Relaxed surfaces of HfNb3O6 (R-3)

Miller indices refer to the conventional cell with roughly a = 8.1 Å, c = 14.8 Å. A slab's termination, or an adsorbate's site, needn't be the most stable one. Unless it was free, the lattice is the bulk crystal's, which may come from another functional.

A (10-11) slab with C added as an adsorbate (1 C, 4 Hf, 12 Nb and 24 O atoms), relaxed in RPBE with the first 27 atoms held:
41
Lattice="6.8461 0 0 -1.8658 6.5869 0 0 0 26.7363" pbc="T T F"
O 0.754 4.909 6.298
O 3.504 3.549 6.679
Nb 1.438 3.239 7.06
O -0.461 2.452 7.308
Hf 4.46 1.865 7.385
O 2.375 1.333 7.692
O 2.808 6.44 7.722
Nb 0.841 5.686 8.098
Nb 3.407 4.65 8.524
O -1.165 5.211 8.687
O 4.308 2.702 9.194
Nb -0.277 3.355 9.272
Nb 2.228 2.239 9.653
O 0.31 1.524 10.037
O 2.602 0.02 10.171
O 3.603 5.484 10.453
Nb 1.682 4.789 10.72
Hf -1.328 6.177 10.663
O -0.356 4.28 11.168
O 2.439 2.983 11.553
O -1.19 6.425 12.684
O 1.605 5.129 13.068
Nb -0.433 4.62 13.516
Hf 2.577 3.231 13.573
O 4.492 3.925 13.784
O 0.512 2.801 14.065
O 2.804 1.297 14.199
Nb 0.826 0.654 14.677
Nb 1.517 6.067 14.986
O 5.601 0.026 15.074
O 2.4 4.197 15.531
Nb 4.68 4.652 15.739
Nb 0.402 3.621 16.075
O 5.278 2.864 16.486
C 0.903 1.415 16.571
Hf 5.545 0.84 16.946
O 3.608 0.234 16.988
Nb -0.173 6.05 17.357
O 4.572 5.634 17.558
O 0.692 1.384 17.912
O 0.581 4.392 17.884

A (10-11) slab with C added as an adsorbate (1 C, 4 Hf, 12 Nb and 24 O atoms), relaxed in RPBE with the first 27 atoms held:
41
Lattice="6.8461 0 0 -1.8658 6.5869 0 0 0 26.7363" pbc="T T F"
O 0.754 4.909 6.298
O 3.504 3.549 6.679
Nb 1.438 3.239 7.06
O -0.461 2.452 7.308
Hf 4.46 1.865 7.385
O 2.375 1.333 7.692
O 2.808 6.44 7.722
Nb 0.841 5.686 8.098
Nb 3.407 4.65 8.524
O -1.165 5.211 8.687
O 4.308 2.702 9.194
Nb -0.277 3.355 9.272
Nb 2.228 2.239 9.653
O 0.31 1.524 10.037
O 2.602 0.02 10.171
O 3.603 5.484 10.453
Nb 1.682 4.789 10.72
Hf -1.328 6.177 10.663
O -0.356 4.28 11.168
O 2.439 2.983 11.553
O -1.19 6.425 12.684
O 1.605 5.129 13.068
Nb -0.433 4.62 13.516
Hf 2.577 3.231 13.573
O 4.492 3.925 13.784
O 0.512 2.801 14.065
O 2.804 1.297 14.199
Nb 0.894 0.568 14.606
Nb 1.541 6.072 14.949
O 5.644 0.124 14.997
O 2.418 4.173 15.539
Nb 4.605 4.738 15.793
Nb 0.426 3.688 16.116
O 5.331 2.89 16.418
O 0.795 1.459 16.516
O 3.632 0.302 16.917
Hf 5.575 0.942 16.871
Nb -0.052 6.104 17.308
C 4.604 5.549 17.591
O 0.661 4.432 17.947
O 4.731 6.472 18.528

A (10-11) slab (4 Hf, 12 Nb and 24 O atoms), relaxed in RPBE with the first 27 atoms held:
40
Lattice="6.8461 0 0 -1.8658 6.5869 0 0 0 26.7363" pbc="T T F"
O 0.754 4.909 6.298
O 3.504 3.549 6.679
Nb 1.438 3.239 7.06
O -0.461 2.452 7.308
Hf 4.46 1.865 7.385
O 2.375 1.333 7.692
O 2.808 6.44 7.722
Nb 0.841 5.686 8.098
Nb 3.407 4.65 8.524
O -1.165 5.211 8.687
O 4.308 2.702 9.194
Nb -0.277 3.355 9.272
Nb 2.228 2.239 9.653
O 0.31 1.524 10.037
O 2.602 0.02 10.171
O 3.603 5.484 10.453
Nb 1.682 4.789 10.72
Hf -1.328 6.177 10.663
O -0.356 4.28 11.168
O 2.439 2.983 11.553
O -1.19 6.425 12.684
O 1.605 5.129 13.068
Nb -0.433 4.62 13.516
Hf 2.577 3.231 13.573
O 4.492 3.925 13.784
O 0.512 2.801 14.065
O 2.804 1.297 14.199
Nb 0.888 0.583 14.582
O 5.654 0.119 15.042
Nb 1.527 6.054 14.962
O 2.413 4.197 15.55
Nb 4.688 4.76 15.712
Nb 0.408 3.725 16.14
O 0.742 1.491 16.544
O 5.286 2.969 16.515
O 3.577 0.369 16.929
Hf 5.501 0.958 16.852
Nb -0.19 6.171 17.174
O 4.592 5.863 17.559
O 0.494 4.501 17.938
